Relaxed structures from a DFT study of the reaction RuO4* → RuO3* + O* on Al-terminated RuAl(100) precovered with 2.8 CH3 per nm²

They can include metastable forms and reference structures, such as a clean host or a free molecule. Learned potentials proposed many of the starting structures, and made any amorphous part.

A slab (Al48C3H9Ru36), relaxed in rev-vdW-DF2 with the first 48 atoms held:
96
Lattice="10.7907 0 0 -4.1503 9.9606 0 0 0 25" pbc="T T F"
Al 0 0 6
Al 4.15 0.83 6
Al 8.3 1.66 6
Al 1.66 2.49 6
Al 5.81 3.32 6
Al -0.83 4.15 6
Al 3.32 4.98 6
Al 7.471 5.81 6
Al 0.83 6.64 6
Al 4.98 7.471 6
Al -1.66 8.3 6
Al 2.49 9.131 6
Ru 2.075 0.415 7.496
Ru 6.225 1.245 7.496
Ru -0.415 2.075 7.496
Ru 3.735 2.905 7.496
Ru 7.886 3.735 7.496
Ru 1.245 4.565 7.496
Ru 5.395 5.395 7.496
Ru -1.245 6.225 7.496
Ru 2.905 7.056 7.496
Ru 7.055 7.886 7.496
Ru 0.415 8.716 7.496
Ru 4.565 9.546 7.496
Al 0 0 8.993
Al 4.15 0.83 8.993
Al 8.3 1.66 8.993
Al 1.66 2.49 8.993
Al 5.81 3.32 8.993
Al -0.83 4.15 8.993
Al 3.32 4.98 8.993
Al 7.471 5.81 8.993
Al 0.83 6.64 8.993
Al 4.98 7.471 8.993
Al -1.66 8.3 8.993
Al 2.49 9.131 8.993
Ru 2.075 0.415 10.489
Ru 6.225 1.245 10.489
Ru -0.415 2.075 10.489
Ru 3.735 2.905 10.489
Ru 7.886 3.735 10.489
Ru 1.245 4.565 10.489
Ru 5.395 5.395 10.489
Ru -1.245 6.225 10.489
Ru 2.905 7.056 10.489
Ru 7.055 7.886 10.489
Ru 0.415 8.716 10.489
Ru 4.565 9.546 10.489
Al 10.783 0.002 11.978
Al 4.148 0.827 11.98
Al 8.31 1.659 11.972
Al 1.663 2.476 11.992
Al 5.801 3.306 11.972
Al -0.832 4.161 11.972
Al 3.316 4.989 11.972
Al 7.474 5.815 11.966
Al 0.835 6.634 11.978
Al 4.991 7.473 11.972
Al -1.652 8.313 11.997
Al 2.476 9.128 11.992
Ru 2.066 0.409 13.541
Ru 6.24 1.22 13.529
Ru -0.39 2.094 13.531
Ru 3.706 2.909 13.529
Ru 7.877 3.735 13.51
Ru 1.25 4.531 13.523
Ru 5.398 5.387 13.51
Ru -1.251 6.26 13.529
Ru 2.912 7.086 13.53
Ru 7.09 7.893 13.529
Ru 0.413 8.705 13.54
Ru 4.532 9.537 13.524
Al 4.147 0.826 14.764
Al 8.323 1.662 14.78
Al 5.791 3.291 14.78
Al -0.836 4.177 14.779
Al 3.313 5.002 14.78
Al 7.472 5.813 14.784
Al 0.838 6.617 14.772
Al 5.008 7.475 14.78
Al 6.616 9.959 14.773
Al 1.668 2.458 15.104
Al -1.64 8.329 15.113
Al 2.457 9.126 15.104
C 1.676 2.464 17.109
C -1.655 8.302 17.116
C 2.456 9.14 17.109
H 0.854 1.86 17.531
H 2.615 2.057 17.524
H 1.563 3.484 17.516
H -2.278 7.482 17.513
H 2.315 8.129 17.532
H -0.642 8.168 17.535
H -2.051 9.241 17.539
H 3.407 9.526 17.516
H 1.65 9.771 17.521
